Relaxed structures from a DFT study of the reaction Si-O + H2O → Si-OH + H-O of one molecule with one Si-O bond in porous organosilicate glass (SiCOH) with two methyl groups to three Si (modelled as Si27C18O45H54)

They can include metastable forms, forms that only their symmetry keeps from distorting, and reference structures, such as a clean host or a free molecule. Many lattices were held, and may come from another functional. Learned potentials proposed many of the starting structures, and made any amorphous part.

A cell of the film with the gas or its products, at a minimum along the reaction's path (18 C, 56 H, 46 O and 27 Si atoms), relaxed in r2SCAN+rVV10:
147
Lattice="12.8993 0.5674 -0.1927 0.5635 13.8189 0.6323 -0.2116 0.6282 13.1266" pbc="T T T"
O 12 9.369 0.287
Si 7.64 0.369 0.368
H 8.355 2.707 0.357
O 0.794 2.833 0.428
Si 10.915 10.58 0.356
H 3.991 0.613 0.578
O 10.155 6.667 0.634
O 1.085 12.363 0.856
C 7.733 2.083 1.005
H 6.751 2.556 1.086
O 9.651 13.449 1.127
O 7.099 10.693 1.157
O 1.942 6.047 1.34
O 0.799 0.62 1.839
O 11.012 11.311 1.8
O 7.101 13.292 1.794
Si 0.488 2.198 1.87
H 4.343 11.827 1.853
H 8.197 2.072 1.998
O 11.839 3.053 2.083
Si 10.753 6.607 2.145
O 12.381 6.654 2.06
Si 10.646 12.838 2.241
H 0.971 8.826 2.327
Si 6.747 11.78 2.311
Si 0.725 12.948 2.328
O 12.008 13.694 2.292
Si 1.029 6.414 2.635
C 4.968 11.69 2.743
O 10.352 5.155 2.791
H 10.428 8.939 2.853
O 1.45 2.89 2.979
H 8.972 7.974 3.13
C 10.066 7.959 3.179
C 1.244 8.16 3.151
H 4.726 10.717 3.18
Si 11.168 3.873 3.32
H 2.279 8.366 3.439
H 2.428 11.619 3.5
H 4.71 12.466 3.471
H 0.834 10.861 3.564
O 7.69 11.45 3.6
C 1.361 11.818 3.623
O 9.928 12.866 3.69
H 7.199 2.861 3.796
O 1.481 5.414 3.846
H 0.602 8.394 4.006
O 10.167 2.909 4.131
H 5.606 2.183 4.165
Si 1.108 3.891 4.218
H 10.353 7.82 4.226
O 12.398 4.334 4.296
H 1.953 0.557 4.513
H 12.515 1.032 4.65
C 6.569 2.472 4.599
H 1.2 12.23 4.622
Si 8.683 12.277 4.588
H 11.764 13.699 4.983
H 3.569 0.684 5.215
O 7.832 13.516 5.212
H 6.382 3.291 5.301
Si 10.376 1.925 5.426
C 2.503 0.626 5.457
Si 7.356 1.056 5.472
O 1.926 3.441 5.521
H 9.943 10.37 5.462
C 12.163 14.418 5.701
O 8.929 1.314 5.792
C 9.358 11.185 5.899
Si 2.015 2.096 6.452
H 8.558 10.747 6.502
H 10.012 11.755 6.567
H 12.446 13.891 6.617
O 10.869 2.83 6.676
H 2.903 13.522 6.655
H 12.484 5.435 6.754
O 6.61 0.833 6.905
O 0.567 1.872 7.152
O 3.131 2.399 7.57
Si 12.158 3.167 7.601
C 12.37 4.989 7.746
H 8.259 3.297 7.935
H 11.492 5.442 8.22
Si 6.726 1.432 8.415
H 9.143 1.891 8.515
H 0.344 4.681 8.543
C 8.225 2.467 8.65
H 11.879 12.377 8.588
O 5.431 2.349 8.801
Si 3.82 2.5 9.023
O 11.871 2.465 9.044
H 3.797 4.95 9.17
H 10.272 12.361 9.346
C 11.306 12.703 9.461
H 11.309 13.798 9.475
H 8.231 2.893 9.658
C 3.449 4.124 9.8
O 3.273 1.272 9.943
H 2.368 4.235 9.936
O 7.3 13.969 10.055
H 9.546 5.943 10.244
H 6.198 3.837 10.418
Si 12.085 2.66 10.635
O 12.841 4.101 10.834
H 3.913 4.225 10.786
O 12.31 10.418 10.873
H 8.487 7.168 10.951
Si 12.055 12.032 10.994
H 7.379 9.288 11.15
C 9.141 6.325 11.188
H 9.81 3.382 11.265
O 6.505 3.812 11.335
H 3.633 7.283 11.254
O 0.182 0.953 11.397
H 9.991 1.619 11.374
H 6.706 2.872 11.483
O 0.583 12.177 11.502
C 10.493 2.577 11.555
H 8.52 5.539 11.631
O 11.325 8.086 11.624
Si 7.003 13.601 11.589
O 7.034 0.989 11.901
H 5.838 9.69 11.916
O 7.73 12.211 11.932
O 5.424 13.444 11.888
Si 12.323 9.286 12.035
Si 4.063 14.335 12
O 1.2 5.578 12.105
C 6.895 9.487 12.111
O 2.862 13.264 12.248
Si 10.501 6.846 12.299
C 3.565 7.144 12.337
O 11.064 12.254 12.287
Si 0.094 4.435 12.36
Si 1.259 13.303 12.44
O 0.92 8.181 12.461
H 4.434 2.44 12.576
H 10.664 2.655 12.636
O 11.559 5.631 12.552
H 4.191 6.288 12.609
C 3.61 1.735 12.742
H 6.968 8.585 12.725
H 2.684 2.316 12.816
H 3.979 8.034 12.82
Si 1.829 6.886 12.856
Si 7.687 10.923 12.929
O 9.234 10.577 13.292

A cell of the film with the gas or its products, at a minimum along the reaction's path (18 C, 56 H, 46 O and 27 Si atoms), relaxed in r2SCAN+rVV10:
147
Lattice="12.8993 0.5674 -0.1927 0.5635 13.8189 0.6323 -0.2116 0.6282 13.1266" pbc="T T T"
O 0.634 2.997 0.539
O 10.348 6.852 0.469
H 6.079 8.558 0.544
H 3.896 0.818 0.647
Si 7.772 0.928 0.795
H 7.722 7.937 0.803
O 1.184 12.299 0.924
O 7.48 11.172 0.993
O 2.227 6.122 1.172
O 10.814 11.505 1.196
H 4.475 11.921 1.225
H 8.668 3.091 1.396
O 9.735 13.925 1.432
O 0.704 0.678 1.766
C 7.897 2.439 1.829
H 6.958 3 1.835
O 12.635 6.677 1.798
O 7.131 13.718 1.763
Si 0.404 2.245 1.94
Si 11.011 6.783 1.953
H 1.11 8.866 2.146
Si 6.788 12.143 2.086
Si 10.663 12.806 2.132
C 4.973 11.905 2.197
O 11.783 3.078 2.274
Si 1.268 6.455 2.445
Si 0.809 12.934 2.373
O 12.101 13.473 2.379
H 10.88 9.164 2.547
O 10.501 5.392 2.645
H 4.755 10.945 2.677
H 4.537 12.693 2.819
H 8.197 2.241 2.858
O 1.426 2.869 3.037
C 1.417 8.208 2.967
C 10.494 8.228 2.962
H 9.402 8.302 3.005
H 2.447 8.455 3.242
Si 11.21 4.141 3.376
O 7.448 11.756 3.526
O 10.036 12.34 3.544
O 1.704 5.455 3.66
H 1.335 10.933 3.661
C 1.584 11.995 3.746
H 0.778 8.417 3.831
H 2.671 12.084 3.767
H 6.119 2.865 3.928
H 5.104 1.417 3.962
H 10.86 8.131 3.99
Si 1.192 4.014 4.175
O 10.135 3.437 4.327
O 12.483 4.662 4.254
Si 8.678 12.285 4.448
C 5.767 2.05 4.562
H 1.19 12.354 4.702
H 11.223 14.262 4.719
H 2.015 0.61 4.838
O 8.334 13.816 4.874
C 10.907 0.801 5.088
H 11.982 1.007 5.125
Si 7.166 1.088 5.276
H 5.171 2.491 5.368
Si 9.976 2.33 5.516
O 1.966 3.592 5.518
H 9.06 10.152 5.582
O 8.381 2.092 5.681
C 2.43 0.767 5.84
H 3.52 0.766 5.761
C 8.933 11.192 5.897
H 11.265 13.814 6.433
H 9.829 11.488 6.451
Si 1.803 2.338 6.563
H 8.08 11.245 6.581
O 0.22 2.163 6.887
O 10.514 2.964 6.912
H 12.034 5.646 7
H 2.703 13.737 7.102
O 7.242 14.121 7.25
Si 11.927 3.296 7.647
O 2.574 2.769 7.919
C 12.101 5.102 7.948
O 4.958 1.688 8.045
Si 6.318 0.793 8.126
H 7.856 2.695 8.163
H 12.813 12.511 8.329
H 0.169 4.759 8.602
H 11.319 5.482 8.613
H 11.069 12.388 8.65
C 7.663 1.847 8.827
Si 3.787 2.396 8.926
H 8.599 1.295 8.953
O 11.958 2.435 9.032
H 4.727 4.667 9.03
C 12.021 12.762 9.042
H 11.963 13.853 9.113
O 6.599 13.269 9.638
H 7.365 2.24 9.804
C 4.38 3.928 9.759
O 3.236 1.324 10.014
H 9.291 6.096 10.177
H 3.566 4.377 10.339
H 5.205 3.715 10.447
Si 12.124 2.598 10.632
O 12.531 10.394 10.568
Si 12.353 12.022 10.683
H 3.436 7.182 10.821
H 8.46 7.468 10.916
H 9.853 3.429 11.01
O 0.053 3.413 11.089
C 9.032 6.561 11.133
Si 6.764 12.98 11.227
H 9.961 1.662 11.258
O 11.409 8.109 11.338
O 0.086 0.809 11.426
C 10.461 2.621 11.437
O 6.821 11.387 11.537
O 0.81 12.044 11.561
H 8.381 5.876 11.686
O 11.099 12.297 11.707
Si 12.375 9.33 11.784
O 8.174 13.567 11.767
C 3.519 7.156 11.912
O 5.517 13.649 12.019
H 7.95 2.738 12.063
O 1.162 5.584 12.06
Si 10.536 6.964 12.105
Si 4.109 14.452 12.085
H 8.15 14.48 12.117
H 4.203 6.345 12.182
H 3.962 8.1 12.238
Si 0.054 4.447 12.33
O 11.472 5.642 12.283
H 6.786 8.519 12.317
O 7.3 2.089 12.366
O 0.918 8.201 12.412
O 2.94 13.351 12.359
H 10.534 2.769 12.521
Si 1.339 13.242 12.503
H 4.441 2.576 12.649
O 9.15 10.699 12.639
Si 1.877 6.912 12.684
C 3.589 1.902 12.785
H 2.672 2.5 12.772
Si 7.541 10.784 12.88
Si 10.597 11.344 12.925
O 11.69 10.128 13.035
C 6.868 9.111 13.233

A cell of the film after the reaction (18 C, 56 H, 46 O and 27 Si atoms), relaxed in r2SCAN+rVV10:
147
Lattice="12.8993 0.5674 -0.1927 0.5635 13.8189 0.6323 -0.2116 0.6282 13.1266" pbc="T T T"
H 5.987 8.287 0.437
O 0.72 3.062 0.542
O 10.218 6.813 0.524
H 3.803 0.531 0.578
Si 7.589 0.893 0.596
H 7.658 7.71 0.589
O 7.096 10.976 0.902
O 1.318 12.359 0.901
H 8.127 3.177 1.172
O 2.092 6.254 1.202
O 10.636 11.539 1.282
O 9.627 13.993 1.264
C 7.575 2.376 1.677
H 4.307 11.976 1.68
O 7.076 13.556 1.654
O 0.729 0.731 1.758
O 12.506 6.731 1.846
Si 0.436 2.299 1.927
H 6.56 2.736 1.87
Si 10.881 6.774 2.01
Si 10.594 12.976 2.042
Si 6.742 12.025 2.084
O 12.068 13.609 2.086
O 11.8 3.141 2.205
H 0.938 8.939 2.257
Si 0.789 13.004 2.296
Si 1.134 6.525 2.49
C 4.97 11.876 2.546
H 8.066 2.191 2.634
H 10.7 9.152 2.61
O 10.425 5.376 2.723
C 10.318 8.208 3.011
H 9.225 8.268 3.034
H 4.779 10.9 3.003
O 1.423 2.903 3.069
C 1.256 8.265 3.06
H 2.281 8.522 3.341
O 7.688 11.602 3.35
H 4.704 12.649 3.275
Si 11.179 4.106 3.366
O 10.088 12.709 3.554
O 1.588 5.501 3.676
H 1.014 10.998 3.662
H 2.502 11.948 3.7
C 1.412 12.016 3.709
H 0.613 8.441 3.929
H 10.667 8.11 4.044
H 5.418 2.247 4.205
Si 1.145 4.041 4.205
H 6.836 3.3 4.314
O 10.129 3.286 4.264
O 12.432 4.604 4.293
Si 8.692 12.396 4.349
H 12.457 1.311 4.705
H 1.1 12.455 4.661
O 7.982 13.825 4.689
H 11.695 14.146 4.674
C 6.264 2.531 4.839
H 2.187 0.686 4.871
C 11.483 0.86 4.928
Si 7.311 1.077 5.269
Si 10.278 2.152 5.439
O 1.953 3.682 5.544
H 3.764 1.066 5.584
H 9.457 10.435 5.603
O 8.81 1.537 5.69
C 2.703 0.922 5.809
H 5.857 2.975 5.754
C 9.066 11.424 5.859
H 12.203 13.95 6.362
H 8.175 11.298 6.48
H 9.823 11.942 6.457
Si 1.987 2.423 6.595
O 10.739 2.879 6.814
H 12.171 5.598 6.926
O 0.459 2.114 7.048
H 3.182 13.877 7.108
O 7.249 14.104 7.181
Si 12.071 3.269 7.658
O 2.84 2.918 7.882
C 12.185 5.09 7.895
Si 6.441 0.728 8.09
O 5.131 1.683 8.136
H 8.118 2.497 8.054
H 12.505 12.568 8.402
H 11.345 5.467 8.488
H 0.209 4.791 8.611
C 7.882 1.681 8.745
H 10.761 12.483 8.715
H 8.788 1.074 8.833
Si 3.938 2.413 8.965
O 11.965 2.47 9.074
C 11.717 12.84 9.111
H 11.689 13.933 9.177
H 4.984 4.611 9.272
O 6.715 13.156 9.541
H 7.671 2.131 9.719
O 3.253 1.296 9.931
C 4.56 3.848 9.933
H 9.344 6.004 10.208
H 3.744 4.308 10.501
H 5.338 3.54 10.642
O 12.286 10.469 10.62
Si 12.147 2.659 10.671
Si 12.077 12.089 10.741
H 3.372 7.299 10.878
H 8.379 7.292 10.936
H 9.838 3.391 11.133
O 0.042 3.503 11.1
Si 6.742 12.829 11.123
C 9.017 6.433 11.161
O 0.189 0.91 11.445
H 10.03 1.652 11.374
O 11.263 8.151 11.418
O 6.798 11.239 11.425
C 10.516 2.623 11.519
H 8.982 13.19 11.517
H 7.243 1.343 11.581
O 0.518 12.138 11.606
H 8.414 5.682 11.681
Si 12.22 9.385 11.83
O 10.789 12.315 11.769
O 8.097 13.505 11.766
O 5.492 13.517 11.865
C 3.43 7.349 11.97
Si 4.073 14.314 11.956
O 1.141 5.686 12.067
H 6.659 8.382 12.132
O 2.889 13.195 12.102
O 7.078 2.067 12.217
Si 10.462 6.939 12.169
H 3.797 8.343 12.24
H 4.162 6.609 12.305
Si 0.068 4.518 12.355
O 11.487 5.693 12.376
O 0.79 8.297 12.402
Si 1.312 13.266 12.446
H 10.608 2.771 12.602
C 3.508 1.667 12.74
H 2.581 2.251 12.739
H 4.353 2.359 12.656
Si 1.785 7.04 12.71
Si 7.365 10.622 12.842
O 8.997 10.637 12.774
Si 10.419 11.333 13.041
C 6.758 8.909 13.085
O 11.573 10.184 13.108

A cell of the film after the gas was taken out (18 C, 54 H, 45 O and 27 Si atoms), relaxed in r2SCAN+rVV10:
144
Lattice="12.8993 0.5674 -0.1927 0.5635 13.8189 0.6323 -0.2116 0.6282 13.1266" pbc="T T T"
H 8.193 2.685 0.062
O 0.831 2.888 0.466
H 3.837 0.408 0.616
O 10.155 6.656 0.594
C 7.601 2.075 0.751
H 6.596 2.5 0.82
O 1.078 12.274 0.801
Si 8.15 14.144 0.831
O 7.005 10.663 1.028
O 9.62 13.472 1.05
O 1.951 6.076 1.253
O 0.794 0.587 1.725
H 8.068 2.15 1.739
O 10.976 11.309 1.673
O 7.061 13.259 1.658
H 4.298 11.784 1.837
Si 0.504 2.162 1.865
O 12.397 6.633 1.99
O 11.855 3.021 2.077
Si 10.772 6.592 2.099
Si 10.629 12.833 2.135
Si 6.718 11.754 2.195
Si 0.711 12.914 2.25
O 11.996 13.682 2.181
H 0.948 8.807 2.329
Si 1.045 6.388 2.568
O 10.371 5.141 2.744
C 4.958 11.667 2.704
H 10.481 8.925 2.813
O 1.456 2.773 3.032
C 10.109 7.95 3.141
H 9.015 7.98 3.104
C 1.246 8.122 3.129
H 4.739 10.7 3.167
Si 11.181 3.865 3.298
H 2.283 8.337 3.402
O 7.718 11.413 3.438
H 2.375 11.524 3.399
H 4.723 12.453 3.429
H 0.738 10.897 3.613
C 1.337 11.813 3.577
O 9.956 12.828 3.602
H 7.307 2.863 3.732
O 1.514 5.35 3.737
H 0.618 8.326 4.003
H 5.681 2.263 4.106
O 10.167 2.92 4.116
Si 1.121 3.858 4.206
H 10.407 7.803 4.185
O 12.406 4.341 4.274
C 6.665 2.484 4.532
Si 8.676 12.25 4.452
H 12.59 1.141 4.614
H 1.275 12.294 4.557
H 11.885 13.772 4.875
O 7.811 13.511 5.007
H 2.377 0.484 5.133
Si 7.392 0.996 5.336
H 6.538 3.292 5.262
Si 10.387 1.9 5.381
H 9.854 10.333 5.424
O 1.928 3.501 5.543
C 12.249 14.473 5.629
O 8.97 1.186 5.673
C 9.291 11.187 5.814
H 3.898 1.04 5.855
C 2.842 0.837 6.06
H 8.465 10.806 6.423
H 9.953 11.764 6.468
H 12.539 13.915 6.525
O 6.642 0.691 6.745
Si 1.993 2.339 6.694
O 10.772 2.786 6.683
H 12.255 5.484 6.794
O 0.473 1.973 7.129
H 3.36 13.846 7.428
Si 12.04 3.191 7.61
C 12.174 5.018 7.781
H 8.041 3.275 7.916
O 2.756 2.994 7.966
Si 6.581 1.309 8.247
H 11.293 5.435 8.28
O 5.186 2.119 8.404
H 11.862 12.371 8.473
H 8.948 1.923 8.591
C 7.985 2.44 8.622
H 0.155 4.724 8.563
O 11.797 2.463 9.047
Si 3.818 2.604 9.129
H 10.24 12.346 9.198
C 11.271 12.685 9.34
H 11.273 13.781 9.368
H 7.852 2.851 9.629
H 4.464 4.921 9.571
O 7.152 13.861 9.902
O 3.209 1.362 9.992
C 4.129 4.079 10.184
H 9.487 5.818 10.26
Si 12.026 2.64 10.637
H 3.221 4.385 10.713
O 12.233 10.38 10.757
H 4.908 3.878 10.928
Si 11.986 11.997 10.88
H 8.434 7.06 10.951
O -0.052 3.472 11.052
H 3.584 7.318 11.139
H 7.353 9.105 11.142
H 9.762 3.417 11.191
C 9.11 6.238 11.198
O 0.067 0.886 11.392
H 9.909 1.66 11.369
O 0.513 12.124 11.43
Si 6.916 13.5 11.449
C 10.421 2.615 11.535
O 11.272 8.046 11.537
H 8.524 5.466 11.707
O 7.599 12.073 11.751
O 5.342 13.399 11.802
Si 12.261 9.263 11.931
H 5.799 9.509 11.878
O 1.198 5.562 12.043
Si 3.997 14.298 11.974
C 6.859 9.344 12.088
O 2.785 13.225 12.13
C 3.524 7.194 12.224
O 10.97 12.22 12.154
Si 10.49 6.811 12.263
Si 0.105 4.415 12.353
O 0.86 8.166 12.363
Si 1.192 13.24 12.375
O 7.588 14.669 12.368
O 11.565 5.616 12.525
H 4.172 6.36 12.509
H 10.564 2.728 12.617
H 4.399 2.258 12.728
H 3.913 8.102 12.694
C 3.533 1.592 12.805
Si 1.801 6.898 12.767
H 6.952 8.481 12.755
Si 7.607 10.847 12.822
H 2.636 2.218 12.866
O 9.161 10.566 13.21
O 11.721 9.979 13.302
Si 10.635 11.191 13.37

A cell of the film with the gas or its products, at a minimum along the reaction's path (18 C, 56 H, 46 O and 27 Si atoms), relaxed in r2SCAN+rVV10:
147
Lattice="12.8993 0.5674 -0.1927 0.5635 13.8189 0.6323 -0.2116 0.6282 13.1266" pbc="T T T"
H 8.193 2.785 0.059
Si 7.654 0.404 0.191
O 0.885 2.954 0.436
O 10.179 6.676 0.513
H 3.933 0.497 0.595
O 7.429 5.67 0.685
H 8.333 6.025 0.658
C 7.661 2.146 0.772
O 1.156 12.353 0.78
H 6.65 2.543 0.902
O 7.091 10.727 0.991
O 9.694 13.56 1.017
O 2.003 6.146 1.233
H 7.457 4.98 1.36
O 11.017 11.371 1.626
O 7.143 13.317 1.647
O 0.848 0.664 1.713
H 8.184 2.211 1.733
Si 0.551 2.239 1.838
H 4.377 11.85 1.801
O 12.429 6.695 1.917
O 11.897 3.091 2.04
Si 10.809 6.649 2.027
Si 10.69 12.897 2.099
Si 6.796 11.805 2.166
Si 0.781 12.985 2.23
O 12.064 13.733 2.157
H 0.945 8.884 2.264
Si 1.072 6.469 2.524
O 10.395 5.203 2.677
H 10.512 8.986 2.728
C 5.034 11.717 2.667
H 9.023 8.056 2.938
O 1.489 2.867 3.008
C 10.113 8.014 3.035
C 1.237 8.209 3.075
H 4.812 10.742 3.113
Si 11.213 3.936 3.253
H 2.265 8.44 3.368
O 7.789 11.453 3.411
H 2.461 11.621 3.387
H 4.801 12.492 3.404
H 0.835 10.965 3.589
C 1.417 11.891 3.558
O 10.014 12.89 3.565
H 7.331 2.882 3.684
O 1.523 5.448 3.712
H 0.589 8.409 3.935
H 5.712 2.254 4.042
O 10.198 2.997 4.077
H 10.352 7.863 4.093
Si 1.143 3.951 4.178
O 12.426 4.43 4.233
Si 8.75 12.289 4.422
C 6.685 2.5 4.479
H 1.34 12.37 4.538
H 12.631 1.223 4.566
H 11.929 13.853 4.819
O 7.875 13.532 5.002
H 2.434 0.609 5.06
H 6.531 3.311 5.199
Si 7.437 1.036 5.306
Si 10.427 1.972 5.34
H 9.979 10.385 5.349
O 1.946 3.603 5.519
O 9.013 1.257 5.634
C 12.291 14.551 5.577
H 3.947 1.158 5.804
C 9.394 11.213 5.761
C 2.891 0.943 5.998
H 8.579 10.793 6.359
H 10.042 11.79 6.43
H 12.581 13.988 6.47
O 10.815 2.851 6.645
O 6.694 0.752 6.723
Si 2.033 2.429 6.658
H 12.277 5.553 6.745
O 0.516 2.048 7.094
H 3.412 13.936 7.347
Si 12.081 3.262 7.573
C 12.194 5.091 7.734
H 8.036 3.402 7.844
O 2.796 3.075 7.934
Si 6.632 1.405 8.211
H 11.302 5.498 8.221
O 5.223 2.193 8.355
H 11.98 12.453 8.441
H 8.991 2.077 8.512
H 0.166 4.813 8.523
C 8.015 2.57 8.555
O 11.847 2.541 9.014
Si 3.869 2.7 9.092
H 10.349 12.392 9.143
C 11.371 12.751 9.3
H 11.35 13.846 9.334
H 4.514 5.023 9.49
H 7.888 2.986 9.561
O 7.231 13.978 9.89
O 3.265 1.471 9.977
C 4.192 4.189 10.121
H 9.609 5.924 10.135
Si 12.085 2.719 10.604
H 3.288 4.5 10.655
O 12.325 10.451 10.725
H 8.544 7.154 10.832
Si 12.074 12.068 10.847
H 4.98 4.011 10.862
O 0.033 3.539 11.013
C 9.208 6.32 11.074
H 3.687 7.373 11.142
H 7.401 9.209 11.064
H 9.826 3.522 11.152
H 9.963 1.766 11.341
O 0.107 0.953 11.365
O 0.597 12.192 11.411
Si 6.985 13.607 11.432
C 10.48 2.718 11.502
O 11.354 8.121 11.498
H 8.598 5.547 11.55
O 7.079 0.956 11.731
H 5.846 9.693 11.745
O 7.676 12.185 11.732
O 5.408 13.5 11.769
Si 12.345 9.334 11.9
O 1.285 5.627 12.022
C 6.886 9.463 11.996
Si 4.065 14.4 11.952
O 11.046 12.288 12.111
O 2.853 13.328 12.11
Si 10.566 6.869 12.176
C 3.612 7.27 12.228
Si 0.186 4.483 12.313
O 0.939 8.231 12.337
Si 1.261 13.321 12.353
O 11.641 5.685 12.468
H 4.278 6.461 12.542
H 10.621 2.837 12.583
H 4.478 2.355 12.702
Si 1.886 6.966 12.747
H 3.98 8.194 12.683
H 6.891 8.586 12.651
C 3.615 1.686 12.788
Si 7.67 10.926 12.767
H 2.718 2.311 12.864
O 9.226 10.619 13.137
O 11.787 10.046 13.266
Si 10.694 11.255 13.319

A cell of the film with the gas or its products, at a minimum along the reaction's path (18 C, 56 H, 46 O and 27 Si atoms), relaxed in r2SCAN+rVV10:
147
Lattice="12.8993 0.5674 -0.1927 0.5635 13.8189 0.6323 -0.2116 0.6282 13.1266" pbc="T T T"
O 0.851 2.962 0.537
H 3.885 0.38 0.646
O 10.161 6.668 0.581
C 7.643 2.127 0.666
H 6.631 2.522 0.797
O 1.161 12.313 0.893
Si 8.206 14.153 0.899
O 6.985 10.786 1.06
O 9.683 13.511 1.15
O 1.965 6.15 1.263
H 8.201 2.314 1.589
O 11.067 11.347 1.69
O 0.844 0.652 1.782
O 7.135 13.335 1.814
Si 0.531 2.222 1.929
O 12.406 6.654 1.972
O 11.878 3.055 2.141
Si 10.78 6.619 2.086
H 4.356 11.89 2.053
Si 10.708 12.851 2.205
H 0.894 8.864 2.326
Si 6.785 11.812 2.3
Si 0.783 12.969 2.332
O 12.065 13.714 2.253
Si 1.042 6.446 2.57
O 10.377 5.177 2.748
H 10.512 8.958 2.8
C 5.049 11.737 2.887
O 1.473 2.839 3.101
H 9.033 8.031 3.079
C 10.126 7.986 3.121
C 1.2 8.186 3.129
Si 11.193 3.922 3.34
H 4.835 10.758 3.328
H 2.231 8.422 3.41
O 7.837 11.38 3.469
H 2.474 11.656 3.533
H 7.266 2.665 3.644
H 4.859 12.502 3.646
H 0.863 10.954 3.696
C 1.419 11.897 3.678
O 10.063 12.795 3.682
O 1.519 5.427 3.753
H 5.674 1.992 4.028
H 0.561 8.376 3.997
O 10.18 2.989 4.172
H 10.415 7.832 4.167
Si 1.127 3.944 4.253
O 12.41 4.429 4.311
C 6.629 2.31 4.459
Si 8.802 12.161 4.523
H 12.607 1.212 4.665
H 1.305 12.374 4.654
H 11.905 13.84 4.92
H 2.384 0.631 5.049
H 6.432 3.162 5.119
O 7.933 13.381 5.151
Si 7.431 0.935 5.383
Si 10.402 1.963 5.433
H 9.974 10.187 5.371
O 1.926 3.608 5.602
O 8.987 1.249 5.723
C 12.266 14.541 5.676
H 3.899 1.113 5.833
C 9.445 11.034 5.817
C 2.835 0.919 6.005
H 8.645 10.644 6.453
H 10.149 11.57 6.463
H 12.555 13.981 6.57
Si 2.009 2.403 6.711
O 10.79 2.842 6.739
O 6.68 0.687 6.801
H 12.275 5.541 6.878
O 0.495 2.034 7.165
H 3.323 13.888 7.323
Si 12.064 3.237 7.663
C 12.193 5.062 7.858
O 2.806 2.999 7.99
H 8.023 3.303 7.983
Si 6.624 1.297 8.303
H 11.31 5.471 8.359
O 5.214 2.077 8.474
H 12.076 12.524 8.549
H 8.981 1.967 8.622
H 0.173 4.763 8.645
C 8.004 2.455 8.677
O 11.836 2.487 9.092
H 10.396 12.455 9.111
Si 3.843 2.594 9.168
C 11.404 12.79 9.372
H 11.399 13.882 9.456
H 4.501 4.908 9.609
H 7.876 2.849 9.691
O 9.074 10.049 9.88
O 3.207 1.363 10.03
H 10.03 9.985 10.014
O 7.231 13.843 9.953
C 4.156 4.069 10.222
H 9.496 5.79 10.263
H 8.8 10.889 10.277
Si 12.066 2.638 10.685
H 3.243 4.382 10.739
H 8.531 7.155 10.835
O 12.176 10.396 10.75
Si 12.001 12.025 10.925
H 4.925 3.87 10.977
O 0.017 3.449 11.119
H 3.575 7.361 11.13
H 9.82 3.459 11.247
C 9.113 6.288 11.161
O 0.071 0.846 11.419
H 9.926 1.695 11.393
H 7.312 8.987 11.374
O 11.295 8.05 11.535
Si 6.948 13.444 11.483
C 10.458 2.636 11.579
O 0.537 12.061 11.572
H 8.442 5.595 11.678
O 7.581 11.973 11.728
O 5.367 13.393 11.803
Si 12.257 9.281 11.937
Si 4.023 14.287 11.999
O 1.187 5.607 12.069
H 5.772 9.436 12.126
Si 10.491 6.819 12.248
C 3.523 7.232 12.215
O 10.925 12.228 12.153
O 2.813 13.214 12.162
C 6.838 9.283 12.314
Si 0.12 4.44 12.39
O 0.868 8.218 12.357
O 11.555 5.612 12.509
H 4.172 6.396 12.491
Si 1.229 13.227 12.45
O 7.641 14.553 12.452
H 10.598 2.727 12.663
H 3.918 8.136 12.685
C 3.573 1.569 12.839
H 4.437 2.237 12.761
Si 1.805 6.946 12.773
H 2.676 2.195 12.912
Si 7.591 10.837 12.911
H 7.924 3.317 12.994
H 6.954 8.472 13.04
O 11.711 9.999 13.302
O 9.149 10.62 13.328
Si 10.637 11.22 13.404
